Tetragonal Cs2InH5 from first principles

Cs2InH5 was derived from Cs2InF5 (P4/mmm; itself a constructed crystal) by replacing F by H.

How was it computed?
Structure relaxed by HSE06 in the program VASP. Also run on that structure: PBEsol+SOC (GPAW). Relaxed separately: r2SCAN (VASP).

Computing times, on virtual CPUs of a shared Intel Xeon server
Method | k-points | One run
HSE06 (VASP) | 3×3×4 | not given
r2SCAN (VASP) | 4×4×6 | not given
PBEsol+SOC (GPAW) | 4×4×6 | 73 s on 2 CPUs
r2SCAN+D3(BJ) (GPAW) | 4×4×6 | 3.2 min on 2 CPUs
DD-RSH-CAM (VASP) | 2×2×3 | not given
One run is the wall time to compute the 8-atom cell from scratch, at fixed geometry with those k-points, plus any analysis of its bands, orbitals and charges, which differs between methods. One run of DD-RSH-CAM (VASP) leaves out the run for its permittivity. Semilocal runs correct the energies, forces and stresses of HSE06 (VASP) for a coarse k-mesh, and a single run's time leaves them out.

The HSE06 k-mesh is coarse, which can put its gap about 0.05 eV off.

What does the calculation predict?
Band gap (eV): HSE06 gives 2.51, r2SCAN gives 1.99, PBEsol+SOC gives 1.48
Formation energy (eV/atom): HSE06 gives −0.102, r2SCAN gives −0.169
Volume per atom (Å³): HSE06 gives 22.28, r2SCAN gives 22.20
Harmonic-mean electron mass (m_e): HSE06 gives 0.415, r2SCAN gives 0.424
Harmonic-mean hole mass (m_e): HSE06 gives 0.79, r2SCAN gives 0.82

In HSE06 the gap is indirect; the valence edge is mainly H s. The hybrid DD-RSH-CAM in the program VASP disagrees on the band gap, giving 3.58 eV.

What is known of its stability?
At 0 K, PBEsol in the program Quantum ESPRESSO finds no imaginary vibration at the zone centre, though vdW-DF2 in the program VASP finds it unstable, with imaginary vibration at the zone centre (down to 44i cm⁻¹).

Where are the atoms?
The crystal is tetragonal (P4/mmm). Its primitive cell in extended XYZ format, in Å:
8
Lattice="-6.5685 0 0 0 -6.5685 0 0 0 4.131" pbc="T T T"
H 0 0 2.065
H -1.358 -1.358 0
H -5.211 -5.211 0
H -5.211 -1.358 0
H -1.358 -5.211 0
In 0 0 0
Cs 0 -3.284 2.065
Cs -3.284 0 2.065

In has 6 H at 1.92 to 2.07 Å.